Relaxed structures from a DFT study of these cases:
- HfI4 adsorbed on amorphous TiO2 with 4.1 OH per nm²
- the reaction O-H* + HfI4 → O-HfI3* + HI on amorphous TiO2 with 4.1 OH per nm²
- the reaction HfI4 → HfI3* + I* on amorphous TiO2 with 4.1 OH per nm²

They can include metastable forms and reference structures, such as a clean host or a free molecule. Learned potentials proposed many of the starting structures, and made any amorphous part.

A slab (H6HfI4O75Ti36), relaxed in r2SCAN+rVV10 with the first 47 atoms held:
122
Lattice="13 0 0 -6.5 11.2583 0 0 0 30" pbc="T T F"
O 7.145 3.862 6
O -3.152 5.491 6.403
O 4.19 3.112 6.476
O 3.922 0.177 6.751
Ti 8.773 4.061 6.781
O -2.293 8.465 6.923
O 9.6 2.466 7.042
Ti 5.65 3.967 7.07
Ti -2.344 6.75 7.476
Ti 3.905 1.723 7.724
O 5.365 5.664 7.66
Ti -2.189 10.043 7.885
O -0.652 6.258 7.987
Ti 9.406 1.253 8.396
O 8.118 4.448 8.43
O 4.618 8.38 8.356
O 4.009 11.092 8.418
O 5.609 2.754 8.466
O 7.615 0.843 8.588
O 2.293 1.978 8.579
O -0.467 9.516 8.633
O -3.709 9.711 8.83
Ti 5.281 6.845 9.042
O 4.681 0.531 9.054
O -3.212 6.684 9.059
O 7.301 7.459 9.077
O 1.489 4.777 9.332
O 6.505 10.214 9.358
Ti 4.756 9.804 9.48
Ti 6.247 1.338 9.596
Ti 8.244 5.801 9.605
Ti 0.102 5.889 9.558
Ti -5.104 9.102 9.731
O 9.808 2.031 9.946
O 3.756 6.204 9.909
Ti 1.299 1.832 10.098
Ti 0.307 9.35 10.187
O 2.165 9.78 10.227
O -0.526 1.768 10.281
O 6.402 5.481 10.282
O 0.693 7.411 10.531
Ti 2.87 4.807 10.566
O -1.097 5.112 10.661
O 4.293 3.589 10.766
O 5.373 8.192 10.752
O -0.17 11.157 10.923
O 1.778 0.325 10.963
O 6.778 2.566 11.087
Ti 10.99 1.439 11.202
O 8.908 5.045 11.155
O 1.809 3.082 11.338
O -1.375 8.974 11.279
O 4.385 10.736 11.266
Ti 5.803 4.259 11.447
O -4.389 8.779 11.435
Ti -2.45 4.965 11.846
Ti 2.677 10.141 11.946
O 1.971 5.529 12.099
O 8.779 0.729 12.163
O 10.696 3.072 12.155
O 4.677 5.602 12.348
Ti 1.529 7.301 12.253
O 3.132 8.156 12.344
Ti -2.833 8.58 12.331
Ti 5.07 7.518 12.365
O 0.943 9.342 12.426
O -2.465 6.77 12.54
Ti 2.173 0.066 12.727
Ti 7.458 1.837 12.695
Ti -0.722 10.38 12.659
O -2.671 10.581 12.773
O 6.786 6.998 12.992
O 11.935 1.2 13.077
Ti 1.881 3.365 13.215
O 6.293 3.896 13.322
O 5.465 9.027 13.42
O 6.29 0.705 13.49
O 2.195 1.621 13.582
O -5.567 10.355 13.643
O -2.202 4.781 13.809
O 0.429 6.891 13.769
Ti -1.448 3.028 13.878
O 0.277 3.663 13.938
Ti 5.451 10.835 13.924
Ti 7.301 8.372 14.015
O -1.121 9.056 13.981
O 3.507 10.546 14.04
O 8.352 2.626 14.143
H 0.489 5.972 14.088
O -3.791 8.191 14.06
O 3.239 4.035 14.216
Ti 4.741 4.991 14.179
Ti -2.978 6.451 14.434
O 4.333 6.737 14.62
O 8.476 5.65 14.906
Ti 7.43 4.192 15.029
H 7.115 0.438 15.061
O 10.773 2.415 15.345
Ti -0.179 8.172 15.266
O 1.318 9.128 15.356
O 7.872 0.45 15.676
O 5.84 4.748 15.664
O -1.772 6.864 15.712
O 6.645 8.138 15.67
Ti 2.771 10.185 15.667
O 5.793 11.137 15.675
Ti 9.053 1.976 15.853
Ti 4.953 7.562 16.149
H 6.326 10.496 16.169
O 3.909 9.009 16.436
O 8.105 3.306 16.526
I 1.181 6.088 16.838
O 9.852 0.439 16.862
H 10.821 0.461 16.938
O -0.862 8.737 17.003
O 4.986 6.598 17.649
H -0.33 9.267 17.609
H 5.396 5.726 17.697
Hf -1.604 6.869 17.833
I -4.157 7.728 18.198
I -2.016 4.202 18.368
I -0.48 7.743 20.177

A slab (H6HfI4O75Ti36), relaxed in r2SCAN+rVV10 with the first 47 atoms held:
122
Lattice="13 0 0 -6.5 11.2583 0 0 0 30" pbc="T T F"
O 7.145 3.862 6
O -3.152 5.491 6.403
O 4.19 3.112 6.476
O 3.922 0.177 6.751
Ti 8.773 4.061 6.781
O -2.293 8.465 6.923
O 9.6 2.466 7.042
Ti 5.65 3.967 7.07
Ti -2.344 6.75 7.476
Ti 3.905 1.723 7.724
O 5.365 5.664 7.66
Ti -2.189 10.043 7.885
O -0.652 6.258 7.987
Ti 9.406 1.253 8.396
O 8.118 4.448 8.43
O 4.618 8.38 8.356
O 4.009 11.092 8.418
O 5.609 2.754 8.466
O 7.615 0.843 8.588
O 2.293 1.978 8.579
O -0.467 9.516 8.633
O -3.709 9.711 8.83
Ti 5.281 6.845 9.042
O 4.681 0.531 9.054
O -3.212 6.684 9.059
O 7.301 7.459 9.077
O 1.489 4.777 9.332
O 6.505 10.214 9.358
Ti 4.756 9.804 9.48
Ti 6.247 1.338 9.596
Ti 8.244 5.801 9.605
Ti 0.102 5.889 9.558
Ti -5.104 9.102 9.731
O 9.808 2.031 9.946
O 3.756 6.204 9.909
Ti 1.299 1.832 10.098
Ti 0.307 9.35 10.187
O 2.165 9.78 10.227
O -0.526 1.768 10.281
O 6.402 5.481 10.282
O 0.693 7.411 10.531
Ti 2.87 4.807 10.566
O -1.097 5.112 10.661
O 4.293 3.589 10.766
O 5.373 8.192 10.752
O -0.17 11.157 10.923
O 1.778 0.325 10.963
O 6.798 2.577 11.052
Ti 10.98 1.425 11.211
O 8.95 5.078 11.153
O -1.368 8.961 11.244
O 4.436 10.702 11.263
O 1.807 3.077 11.352
Ti 5.791 4.237 11.417
O -4.367 8.762 11.451
Ti -2.422 4.98 11.883
Ti 2.715 10.075 11.936
O 8.902 0.669 12.089
O 1.933 5.509 12.086
O 10.773 3.089 12.154
Ti 1.512 7.295 12.299
Ti 5.067 7.501 12.34
O 3.135 8.112 12.337
Ti -2.77 8.584 12.329
O 4.645 5.581 12.37
O 0.959 9.352 12.424
Ti 7.552 1.738 12.578
O -2.361 6.779 12.606
Ti 2.193 0.086 12.718
Ti -0.696 10.438 12.665
O -2.65 10.633 12.699
O 6.796 6.99 12.906
O 11.808 1.166 13.149
Ti 1.83 3.371 13.23
O 6.106 3.822 13.313
O 5.483 8.994 13.386
O 6.409 0.666 13.54
O 2.235 1.645 13.578
O -5.563 10.357 13.605
O 8.464 2.743 13.736
O -2.107 4.768 13.866
O 0.648 6.982 13.934
Ti 7.367 8.367 13.89
O -1.176 9.121 13.905
Ti 5.428 10.785 13.927
Ti -1.554 3.001 13.953
O 0.216 3.507 13.988
H 0.293 6.094 14.092
O -3.747 8.188 14.092
O 3.507 10.427 14.071
Ti 4.704 4.977 14.172
O 3.169 4.096 14.261
O 8.51 5.54 14.335
Ti -2.877 6.485 14.515
Ti 7.537 4.131 14.587
O 4.329 6.735 14.627
H 7.264 0.614 15.222
Ti -0.375 8.381 15.352
O 10.628 2.469 15.532
O -1.422 6.863 15.502
O 1.387 9.037 15.529
O 6.042 4.943 15.599
O 6.735 8.142 15.583
Ti 2.795 10.082 15.716
O 5.834 11.084 15.676
O 8.075 0.528 15.755
Ti 5.11 7.492 16.079
H 6.441 10.452 16.087
O 7.91 3.363 16.275
Ti 9.184 1.931 16.447
O 4.052 8.855 16.443
O -1.052 9.263 16.768
O 10.021 0.21 17
H 10.993 0.176 16.976
H -1.879 9.076 17.224
I 9.005 6.372 17.42
I 4.844 2.444 17.596
Hf 6.66 4.527 17.566
O 5.345 6.301 17.579
H 5.177 6.546 18.507
I 8.969 2.613 19.028
I 6.365 5.141 20.319

A slab (H6HfI4O75Ti36), relaxed in r2SCAN+rVV10 with the first 47 atoms held:
122
Lattice="13 0 0 -6.5 11.2583 0 0 0 30" pbc="T T F"
O 7.145 3.862 6
O -3.152 5.491 6.403
O 4.19 3.112 6.476
O 3.922 0.177 6.751
Ti 8.773 4.061 6.781
O -2.293 8.465 6.923
O 9.6 2.466 7.042
Ti 5.65 3.967 7.07
Ti -2.344 6.75 7.476
Ti 3.905 1.723 7.724
O 5.365 5.664 7.66
Ti -2.189 10.043 7.885
O -0.652 6.258 7.987
Ti 9.406 1.253 8.396
O 8.118 4.448 8.43
O 4.618 8.38 8.356
O 4.009 11.092 8.418
O 5.609 2.754 8.466
O 7.615 0.843 8.588
O 2.293 1.978 8.579
O -0.467 9.516 8.633
O -3.709 9.711 8.83
Ti 5.281 6.845 9.042
O 4.681 0.531 9.054
O -3.212 6.684 9.059
O 7.301 7.459 9.077
O 1.489 4.777 9.332
O 6.505 10.214 9.358
Ti 4.756 9.804 9.48
Ti 6.247 1.338 9.596
Ti 8.244 5.801 9.605
Ti 0.102 5.889 9.558
Ti -5.104 9.102 9.731
O 9.808 2.031 9.946
O 3.756 6.204 9.909
Ti 1.299 1.832 10.098
Ti 0.307 9.35 10.187
O 2.165 9.78 10.227
O -0.526 1.768 10.281
O 6.402 5.481 10.282
O 0.693 7.411 10.531
Ti 2.87 4.807 10.566
O -1.097 5.112 10.661
O 4.293 3.589 10.766
O 5.373 8.192 10.752
O -0.17 11.157 10.923
O 1.778 0.325 10.963
O 6.779 2.574 11.128
Ti 10.988 1.424 11.202
O 8.891 5.038 11.156
O -1.394 8.985 11.246
O 1.807 3.083 11.342
O 4.383 10.73 11.26
Ti 5.8 4.256 11.444
O -4.407 8.77 11.443
Ti -2.457 4.954 11.83
Ti 2.676 10.097 11.951
O 10.699 3.053 12.147
O 1.951 5.518 12.093
O 8.806 0.706 12.213
O 4.636 5.602 12.301
Ti 1.498 7.297 12.296
O 3.123 8.149 12.312
Ti -2.82 8.582 12.317
Ti 5.046 7.528 12.352
O 0.935 9.339 12.406
O -2.445 6.77 12.503
Ti 2.161 0.083 12.734
Ti 7.477 1.798 12.703
Ti -0.74 10.38 12.66
O -2.692 10.606 12.735
O 6.779 6.969 12.971
O 11.887 1.181 13.137
Ti 1.844 3.386 13.215
O 6.18 3.945 13.416
O 5.501 9.022 13.379
O 6.268 0.707 13.49
O 2.169 1.649 13.584
O -5.561 10.355 13.656
O -2.218 4.763 13.768
O 0.514 6.912 13.849
Ti -1.484 3.013 13.89
Ti 7.327 8.358 13.946
O -1.164 9.071 13.915
O 0.241 3.66 13.956
O -3.803 8.171 14.043
Ti 5.438 10.802 13.97
O 8.292 2.705 14.125
Ti 4.681 5.024 14.103
H 0.397 5.977 14.081
O 3.529 10.432 14.072
O 3.203 4.056 14.241
Ti -2.918 6.444 14.41
O 4.232 6.83 14.453
H 7.086 0.35 15.021
O 8.52 5.589 14.989
Ti 7.364 4.28 15.079
O 1.387 9.05 15.254
O 10.689 2.518 15.388
Ti -0.359 8.265 15.384
O -1.681 6.867 15.536
O 7.896 0.388 15.562
O 5.8 5.229 15.645
O 6.655 8.042 15.634
Ti 2.718 10.078 15.684
O 5.746 11.043 15.724
Ti 8.973 1.969 15.808
Ti 5.078 7.268 15.982
H 6.134 10.443 16.383
O 7.955 3.27 16.521
O 3.869 8.681 16.533
O -0.933 9.294 16.708
O 9.851 0.474 16.773
H 10.817 0.528 16.849
I 1.256 6.464 17.257
H -0.468 9.554 17.523
O 4.728 6.636 17.771
H 4.911 5.772 18.154
Hf 3.412 8.119 18.542
I 1.489 10.087 18.975
I 5.549 9.761 19.248
I 3.266 6.642 20.833

A slab (H6HfI4O75Ti36), relaxed in r2SCAN+rVV10 with the first 47 atoms held:
122
Lattice="13 0 0 -6.5 11.2583 0 0 0 30" pbc="T T F"
O 7.145 3.862 6
O -3.152 5.491 6.403
O 4.19 3.112 6.476
O 3.922 0.177 6.751
Ti 8.773 4.061 6.781
O -2.293 8.465 6.923
O 9.6 2.466 7.042
Ti 5.65 3.967 7.07
Ti -2.344 6.75 7.476
Ti 3.905 1.723 7.724
O 5.365 5.664 7.66
Ti -2.189 10.043 7.885
O -0.652 6.258 7.987
Ti 9.406 1.253 8.396
O 8.118 4.448 8.43
O 4.618 8.38 8.356
O 4.009 11.092 8.418
O 5.609 2.754 8.466
O 7.615 0.843 8.588
O 2.293 1.978 8.579
O -0.467 9.516 8.633
O -3.709 9.711 8.83
Ti 5.281 6.845 9.042
O 4.681 0.531 9.054
O -3.212 6.684 9.059
O 7.301 7.459 9.077
O 1.489 4.777 9.332
O 6.505 10.214 9.358
Ti 4.756 9.804 9.48
Ti 6.247 1.338 9.596
Ti 8.244 5.801 9.605
Ti 0.102 5.889 9.558
Ti -5.104 9.102 9.731
O 9.808 2.031 9.946
O 3.756 6.204 9.909
Ti 1.299 1.832 10.098
Ti 0.307 9.35 10.187
O 2.165 9.78 10.227
O -0.526 1.768 10.281
O 6.402 5.481 10.282
O 0.693 7.411 10.531
Ti 2.87 4.807 10.566
O -1.097 5.112 10.661
O 4.293 3.589 10.766
O 5.373 8.192 10.752
O -0.17 11.157 10.923
O 1.778 0.325 10.963
O 6.779 2.574 11.129
Ti 10.988 1.424 11.202
O 8.891 5.038 11.156
O -1.395 8.984 11.243
O 1.807 3.082 11.341
O 4.383 10.73 11.26
Ti 5.799 4.256 11.444
O -4.407 8.771 11.443
Ti -2.457 4.955 11.83
Ti 2.677 10.096 11.951
O 10.699 3.053 12.148
O 1.951 5.518 12.093
O 8.807 0.706 12.212
O 4.635 5.602 12.301
Ti 1.497 7.297 12.295
O 3.122 8.15 12.312
Ti -2.818 8.582 12.316
Ti 5.046 7.528 12.352
O 0.934 9.34 12.405
O -2.446 6.771 12.503
Ti 2.161 0.082 12.733
Ti 7.478 1.797 12.702
Ti -0.74 10.381 12.659
O -2.691 10.607 12.735
O 6.779 6.969 12.971
O 11.886 1.181 13.138
Ti 1.844 3.386 13.215
O 6.179 3.947 13.417
O 5.501 9.023 13.378
O 6.269 0.706 13.491
O 2.169 1.649 13.584
O -5.562 10.355 13.656
O -2.219 4.764 13.768
O 0.513 6.913 13.849
Ti -1.484 3.013 13.89
Ti 7.327 8.358 13.945
O -1.166 9.068 13.911
O 0.241 3.66 13.956
O -3.804 8.17 14.043
Ti 5.438 10.802 13.97
O 8.291 2.705 14.124
Ti 4.68 5.025 14.102
H 0.4 5.977 14.082
O 3.528 10.432 14.073
O 3.203 4.056 14.241
Ti -2.919 6.445 14.409
O 4.232 6.831 14.452
H 7.086 0.352 15.02
O 8.519 5.588 14.988
Ti 7.363 4.281 15.078
O 1.384 9.052 15.254
O 10.688 2.519 15.388
Ti -0.36 8.266 15.384
O -1.683 6.868 15.537
O 7.895 0.389 15.563
O 5.799 5.232 15.645
O 6.653 8.044 15.633
Ti 2.717 10.078 15.684
O 5.746 11.042 15.725
Ti 8.972 1.969 15.808
Ti 5.078 7.267 15.981
H 6.133 10.439 16.38
O 7.954 3.27 16.52
O 3.868 8.681 16.533
O -0.938 9.298 16.705
O 9.852 0.474 16.771
H 10.818 0.527 16.846
I 1.252 6.465 17.254
H -0.47 9.568 17.514
O 4.726 6.636 17.771
H 4.913 5.775 18.157
Hf 3.409 8.119 18.54
I 1.486 10.088 18.973
I 5.545 9.76 19.252
I 3.259 6.638 20.829

A slab (H6HfI4O75Ti36), relaxed in r2SCAN+rVV10 with the first 47 atoms held:
122
Lattice="13 0 0 -6.5 11.2583 0 0 0 30" pbc="T T F"
O 7.145 3.862 6
O -3.152 5.491 6.403
O 4.19 3.112 6.476
O 3.922 0.177 6.751
Ti 8.773 4.061 6.781
O -2.293 8.465 6.923
O 9.6 2.466 7.042
Ti 5.65 3.967 7.07
Ti -2.344 6.75 7.476
Ti 3.905 1.723 7.724
O 5.365 5.664 7.66
Ti -2.189 10.043 7.885
O -0.652 6.258 7.987
Ti 9.406 1.253 8.396
O 8.118 4.448 8.43
O 4.618 8.38 8.356
O 4.009 11.092 8.418
O 5.609 2.754 8.466
O 7.615 0.843 8.588
O 2.293 1.978 8.579
O -0.467 9.516 8.633
O -3.709 9.711 8.83
Ti 5.281 6.845 9.042
O 4.681 0.531 9.054
O -3.212 6.684 9.059
O 7.301 7.459 9.077
O 1.489 4.777 9.332
O 6.505 10.214 9.358
Ti 4.756 9.804 9.48
Ti 6.247 1.338 9.596
Ti 8.244 5.801 9.605
Ti 0.102 5.889 9.558
Ti -5.104 9.102 9.731
O 9.808 2.031 9.946
O 3.756 6.204 9.909
Ti 1.299 1.832 10.098
Ti 0.307 9.35 10.187
O 2.165 9.78 10.227
O -0.526 1.768 10.281
O 6.402 5.481 10.282
O 0.693 7.411 10.531
Ti 2.87 4.807 10.566
O -1.097 5.112 10.661
O 4.293 3.589 10.766
O 5.373 8.192 10.752
O -0.17 11.157 10.923
O 1.778 0.325 10.963
O 6.774 2.56 11.08
O 8.893 5.026 11.149
Ti 10.991 1.428 11.2
O -1.402 8.995 11.238
O 1.808 3.081 11.342
O 4.383 10.725 11.28
Ti 5.806 4.258 11.447
O -4.389 8.791 11.434
Ti -2.461 4.943 11.828
Ti 2.662 10.138 11.956
O 10.69 3.055 12.146
O 1.953 5.527 12.095
O 8.751 0.722 12.162
Ti 1.513 7.298 12.295
Ti -2.827 8.576 12.325
O 4.683 5.583 12.366
Ti 5.077 7.498 12.364
O 3.114 8.133 12.353
O 0.922 9.354 12.416
O -2.471 6.762 12.506
Ti -0.749 10.426 12.596
Ti 2.137 0.06 12.731
Ti 7.442 1.847 12.699
O -2.689 10.613 12.767
O 6.799 6.994 12.973
O 11.899 1.193 13.086
Ti 1.859 3.37 13.216
O 6.327 3.877 13.315
O 6.252 0.722 13.481
O 5.429 8.965 13.483
O 2.126 1.619 13.584
O -5.621 10.337 13.615
O -2.23 4.756 13.779
Ti -1.461 3.004 13.882
O 0.25 3.686 13.946
O 0.527 6.887 13.904
O -1.176 9.033 13.856
Ti 5.402 10.802 13.919
H 0.285 5.953 14.019
Ti 7.298 8.356 14.029
O 3.465 10.508 14.032
O 8.368 2.596 14.147
O -3.795 8.186 14.055
O 3.24 4.007 14.208
Ti 4.761 4.944 14.196
Ti -2.972 6.434 14.404
O 4.352 6.675 14.661
H 7.073 0.399 15.05
O 8.479 5.619 14.964
Ti 7.47 4.153 15.061
Ti -0.384 8.229 15.243
O 1.282 8.99 15.342
O 10.779 2.44 15.387
O -1.679 6.872 15.522
O 7.841 0.388 15.648
Ti 2.679 10.084 15.646
O 5.767 11.134 15.645
O 5.851 4.644 15.682
O 6.702 8.049 15.69
Ti 9.063 1.898 15.83
H -1.933 10.164 15.869
Ti 4.98 7.562 16.147
H 6.578 10.844 16.106
O 3.887 8.969 16.417
O -1.368 9.581 16.397
O 8.179 3.241 16.551
O 9.836 0.357 16.821
H 10.807 0.322 16.867
I -4.132 10.944 17.249
H 5.332 5.656 17.582
O 4.934 6.537 17.614
I 0.165 7.515 18.19
Hf -2.242 9.036 18.191
I -3.974 7.006 18.475
I -1.749 10.283 20.508

A slab (H6HfI4O75Ti36), relaxed in r2SCAN+rVV10 with the first 47 atoms held:
122
Lattice="13 0 0 -6.5 11.2583 0 0 0 30" pbc="T T F"
O 7.145 3.862 6
O -3.152 5.491 6.403
O 4.19 3.112 6.476
O 3.922 0.177 6.751
Ti 8.773 4.061 6.781
O -2.293 8.465 6.923
O 9.6 2.466 7.042
Ti 5.65 3.967 7.07
Ti -2.344 6.75 7.476
Ti 3.905 1.723 7.724
O 5.365 5.664 7.66
Ti -2.189 10.043 7.885
O -0.652 6.258 7.987
Ti 9.406 1.253 8.396
O 8.118 4.448 8.43
O 4.618 8.38 8.356
O 4.009 11.092 8.418
O 5.609 2.754 8.466
O 7.615 0.843 8.588
O 2.293 1.978 8.579
O -0.467 9.516 8.633
O -3.709 9.711 8.83
Ti 5.281 6.845 9.042
O 4.681 0.531 9.054
O -3.212 6.684 9.059
O 7.301 7.459 9.077
O 1.489 4.777 9.332
O 6.505 10.214 9.358
Ti 4.756 9.804 9.48
Ti 6.247 1.338 9.596
Ti 8.244 5.801 9.605
Ti 0.102 5.889 9.558
Ti -5.104 9.102 9.731
O 9.808 2.031 9.946
O 3.756 6.204 9.909
Ti 1.299 1.832 10.098
Ti 0.307 9.35 10.187
O 2.165 9.78 10.227
O -0.526 1.768 10.281
O 6.402 5.481 10.282
O 0.693 7.411 10.531
Ti 2.87 4.807 10.566
O -1.097 5.112 10.661
O 4.293 3.589 10.766
O 5.373 8.192 10.752
O -0.17 11.157 10.923
O 1.778 0.325 10.963
O 6.774 2.56 11.08
O 8.893 5.026 11.149
Ti 10.991 1.428 11.201
O -1.404 8.995 11.236
O 1.808 3.082 11.342
O 4.382 10.725 11.28
Ti 5.807 4.257 11.446
O -4.389 8.793 11.435
Ti -2.461 4.943 11.828
Ti 2.66 10.141 11.956
O 10.69 3.055 12.146
O 1.953 5.527 12.096
O 8.749 0.724 12.164
Ti 1.513 7.297 12.296
Ti -2.825 8.576 12.325
O 4.686 5.581 12.367
Ti 5.078 7.498 12.364
O 3.114 8.133 12.354
O 0.921 9.355 12.415
O -2.473 6.761 12.506
Ti -0.749 10.427 12.594
Ti 2.137 0.059 12.73
Ti 7.44 1.85 12.702
O -2.688 10.615 12.768
O 6.8 6.995 12.973
O 11.898 1.193 13.087
Ti 1.859 3.37 13.216
O 6.33 3.872 13.314
O 6.251 0.722 13.482
O 5.428 8.965 13.483
O 2.124 1.619 13.583
O -5.622 10.338 13.616
O -2.232 4.755 13.78
O -1.179 9.028 13.849
Ti -1.462 3.005 13.883
O 0.25 3.687 13.946
O 0.529 6.889 13.905
Ti 5.401 10.802 13.92
H 0.284 5.955 14.021
Ti 7.298 8.357 14.029
O 3.464 10.509 14.032
O -3.795 8.186 14.056
O 8.37 2.595 14.15
O 3.241 4.005 14.206
Ti 4.763 4.941 14.196
Ti -2.973 6.435 14.405
O 4.354 6.672 14.662
O 8.48 5.62 14.967
H 7.072 0.4 15.055
Ti 7.473 4.151 15.063
Ti -0.388 8.231 15.241
O 1.277 8.994 15.34
O 10.78 2.439 15.388
O -1.676 6.869 15.52
Ti 2.676 10.083 15.646
O 5.767 11.133 15.646
O 7.84 0.388 15.652
O 5.853 4.639 15.681
O 6.703 8.052 15.689
Ti 9.065 1.898 15.832
H -1.947 10.167 15.841
Ti 4.981 7.562 16.146
H 6.582 10.85 16.104
O 3.883 8.965 16.415
O -1.382 9.593 16.379
O 8.182 3.242 16.554
O 9.837 0.355 16.821
H 10.809 0.318 16.865
I -4.12 11.006 17.235
H 5.337 5.656 17.581
O 4.939 6.537 17.613
I 0.154 7.557 18.195
Hf -2.247 9.088 18.187
I -3.986 7.065 18.477
I -1.741 10.35 20.494

A slab (H5HfI3O75Ti36), relaxed in r2SCAN+rVV10 with the first 47 atoms held:
120
Lattice="13 0 0 -6.5 11.2583 0 0 0 30" pbc="T T F"
O 7.145 3.862 6
O -3.152 5.491 6.403
O 4.19 3.112 6.476
O 3.922 0.177 6.751
Ti 8.773 4.061 6.781
O -2.293 8.465 6.923
O 9.6 2.466 7.042
Ti 5.65 3.967 7.07
Ti -2.344 6.75 7.476
Ti 3.905 1.723 7.724
O 5.365 5.664 7.66
Ti -2.189 10.043 7.885
O -0.652 6.258 7.987
Ti 9.406 1.253 8.396
O 8.118 4.448 8.43
O 4.618 8.38 8.356
O 4.009 11.092 8.418
O 5.609 2.754 8.466
O 7.615 0.843 8.588
O 2.293 1.978 8.579
O -0.467 9.516 8.633
O -3.709 9.711 8.83
Ti 5.281 6.845 9.042
O 4.681 0.531 9.054
O -3.212 6.684 9.059
O 7.301 7.459 9.077
O 1.489 4.777 9.332
O 6.505 10.214 9.358
Ti 4.756 9.804 9.48
Ti 6.247 1.338 9.596
Ti 8.244 5.801 9.605
Ti 0.102 5.889 9.558
Ti -5.104 9.102 9.731
O 9.808 2.031 9.946
O 3.756 6.204 9.909
Ti 1.299 1.832 10.098
Ti 0.307 9.35 10.187
O 2.165 9.78 10.227
O -0.526 1.768 10.281
O 6.402 5.481 10.282
O 0.693 7.411 10.531
Ti 2.87 4.807 10.566
O -1.097 5.112 10.661
O 4.293 3.589 10.766
O 5.373 8.192 10.752
O -0.17 11.157 10.923
O 1.778 0.325 10.963
O 6.784 2.576 11.075
Ti 10.991 1.426 11.196
O 8.918 5.056 11.159
O 1.801 3.083 11.327
O -1.368 8.97 11.307
O 4.387 10.732 11.258
Ti 5.799 4.264 11.448
O -4.411 8.741 11.435
Ti -2.439 4.953 11.843
Ti 2.678 10.106 11.952
O 1.988 5.474 12.112
O 8.785 0.716 12.167
O 10.7 3.067 12.155
Ti 1.504 7.264 12.323
Ti -2.856 8.588 12.309
O 4.691 5.616 12.365
Ti 5.066 7.533 12.37
O 3.129 8.153 12.385
O 0.938 9.386 12.422
O -2.435 6.774 12.545
Ti -0.724 10.419 12.642
Ti 2.191 0.124 12.734
Ti 7.473 1.833 12.666
O -2.678 10.565 12.761
O 6.798 7.017 12.994
O 11.937 1.194 13.069
Ti 1.889 3.458 13.202
O 6.305 3.91 13.326
O 5.497 9.041 13.428
O 6.269 0.745 13.467
O 2.281 1.694 13.534
O -5.538 10.391 13.65
O -2.18 4.775 13.813
O 0.551 6.968 13.813
Ti -1.442 3.012 13.878
Ti 5.47 10.846 13.933
O 0.289 3.574 13.96
Ti 7.335 8.396 13.992
O 3.532 10.539 14.043
O 8.356 2.616 14.124
O -3.745 8.198 14.057
O -1.07 9.203 14.098
Ti 4.767 5.002 14.194
O 3.245 4.088 14.257
Ti -2.941 6.443 14.404
O 4.387 6.755 14.657
O 8.502 5.645 14.842
H 7.122 0.381 15.013
Ti 7.463 4.184 15.014
Ti -0.105 8.103 15.092
O 10.769 2.384 15.343
O 1.44 9.001 15.42
O 7.878 0.389 15.627
O 5.885 4.731 15.678
O -1.686 6.863 15.684
O 6.744 8.166 15.676
Ti 2.801 10.144 15.665
O 5.814 11.171 15.684
Ti 9.05 1.93 15.808
Ti 5.044 7.596 16.149
H 6.331 10.509 16.166
O 8.185 3.299 16.512
O 4.014 9.036 16.464
O 9.841 0.422 16.867
H 10.81 0.443 16.931
O -0.334 8.204 17.12
H 5.389 5.691 17.577
O 5.027 6.586 17.631
I -0.426 4.207 17.658
H 0.29 8.65 17.701
Hf -1.521 6.666 17.776
I 8.814 6.745 18.204
I -0.684 7.426 20.28
